Relaxed structures: PbTiO3/NaSbO3 on NaTa0.5Sb0.5O3(001)

Each layer is strained to the substrate's lattice, and an alloy is one ordered cell. In a superlattice, the layers' middles were held while the interfaces relaxed.

Bulk NaSbO3, strained in its (001) plane, started from a⁻a⁻c⁺ tilts (NaSbO3), relaxed in r2SCAN:
{"group": "Pnma", "cell": {"a": 5.458, "b": 7.664, "c": 5.458}, "sites": [["Na", "4c", 0.0364, 0.75, 0.4928], ["O", "4c", 0.0226, 0.25, 0.0878], ["O", "8d", 0.2074, 0.0449, 0.7057], ["Sb", "4a", 0, 0, 0]]}

Bulk NaSbO3, strained in its (001) plane, started from a⁻a⁻c⁻ tilts (NaSbO3), relaxed in r2SCAN:
{"group": "C2/c", "cell": {"a": 9.432, "b": 5.458, "c": 5.458, "beta": 125.33}, "sites": [["Na", "4e", 0, 0.2509, 0.75], ["O", "4e", 0, 0.167, 0.25], ["O", "8f", 0.2084, 0.461, 0.1694], ["Sb", "4d", 0.25, 0.25, 0.5]]}

A superlattice of the two layers (11 Na, 72 O, 13 Pb, 11 Sb and 13 Ti atoms), relaxed in r2SCAN:
120
Lattice="5.458 0 0 0 5.458 0 0 -0.0001 47.141" pbc="T T T"
Sb 0.007 5.435 0.021
Ti 2.715 2.701 0.111
O 3.913 1.185 0.177
O 4.265 3.893 0.181
O 0.433 0.095 1.939
Na 5.443 2.575 1.867
O 2.358 2.792 1.93
Na 2.757 5.294 1.866
O 3.84 1.108 3.508
O 4.347 3.842 3.499
Sb 5.452 5.453 3.85
Sb 2.734 2.723 3.85
O 1.119 1.593 4.181
O 1.608 4.321 4.175
Na 2.688 0.195 5.746
Na 0.043 2.926 5.748
O 3.215 2.601 5.757
O 4.974 5.326 5.758
O 1.123 1.597 7.319
O 1.606 4.326 7.319
Sb 0 0 7.664
Sb 2.729 2.729 7.664
O 3.852 1.132 8.008
O 4.335 3.861 8.008
O 0.479 0.123 9.58
Na 5.419 2.53 9.58
O 2.25 2.852 9.58
Na 2.768 5.259 9.58
O 3.852 1.132 11.151
O 4.335 3.861 11.151
Sb 0 0 11.496
Sb 2.729 2.729 11.496
O 1.123 1.597 11.84
O 1.606 4.326 11.84
Na 2.69 0.199 13.412
O 3.208 2.606 13.412
Na 0.039 2.928 13.412
O 4.979 5.335 13.412
O 1.119 1.6 14.975
O 1.608 4.332 15.002
Sb 5.452 0.006 15.323
Sb 2.73 2.727 15.323
O 3.842 1.126 15.661
O 4.336 3.86 15.671
O 0.441 0.16 17.238
Na 5.431 2.554 17.248
O 2.273 2.811 17.237
Na 2.748 5.264 17.237
O 4.332 3.861 18.839
O 3.819 1.107 18.894
Sb 5.455 0.002 19.155
Sb 2.719 2.727 19.16
O 1.632 4.369 19.338
O 1.081 1.645 19.487
O 3.018 2.772 21.103
O 5.239 5.36 21.107
Pb 2.721 0.033 21.305
Na 5.448 2.793 21.343
O 1.313 1.434 22.995
O 1.41 4.147 23.039
Ti 5.449 0.017 23.121
Ti 2.734 2.747 23.116
O 4.053 1.334 23.211
O 4.124 4.079 23.244
O 0.102 0.026 25.105
Pb 2.734 0.009 25.122
Pb 0.001 2.737 25.078
O 2.635 2.719 25.105
Ti 0.011 0.007 27.102
O 4.225 1.497 27.066
Ti 2.722 2.733 27.1
O 1.233 3.964 27.135
O 3.966 4.227 27.057
O 1.501 1.233 27.153
O 2.759 2.737 29.103
Pb 5.452 2.729 29.098
Pb 2.739 5.455 29.105
O 5.43 5.457 29.103
Ti 0 0 31.101
O 3.951 1.222 31.101
O 1.222 1.507 31.1
Ti 2.729 2.729 31.101
O 4.236 3.951 31.101
O 1.507 4.236 31.1
O 0.001 0 33.106
Pb 2.728 0 33.106
Pb 0.001 2.729 33.106
O 2.728 2.729 33.106
Ti 0 0 35.111
O 1.507 1.222 35.111
O 4.236 1.507 35.11
Ti 2.729 2.729 35.111
O 1.222 3.951 35.111
O 3.951 4.236 35.11
Pb 2.73 0 37.116
O 5.457 0 37.116
O 2.73 2.729 37.116
Pb 5.457 2.729 37.116
Ti 0.005 0.003 39.07
O 3.954 1.221 39.137
O 1.209 1.514 39.095
O 4.243 3.96 39.137
O 1.509 4.254 39.095
Ti 2.726 2.732 39.156
O 0.064 0.007 41.127
Pb 2.726 0.001 41.109
Pb 0.01 2.729 41.111
O 2.667 2.736 41.086
Ti 5.45 0.001 43.034
O 4.191 1.468 43.041
O 3.997 4.204 43.038
O 1.442 1.292 43.18
Ti 2.742 2.731 43.2
O 1.274 4.024 43.181
Pb 2.727 0.004 45.081
Pb 0.006 2.736 45.085
O 2.872 2.732 45.096
O 5.271 5.446 45.165
O 1.209 1.524 46.929
O 1.542 4.233 46.93
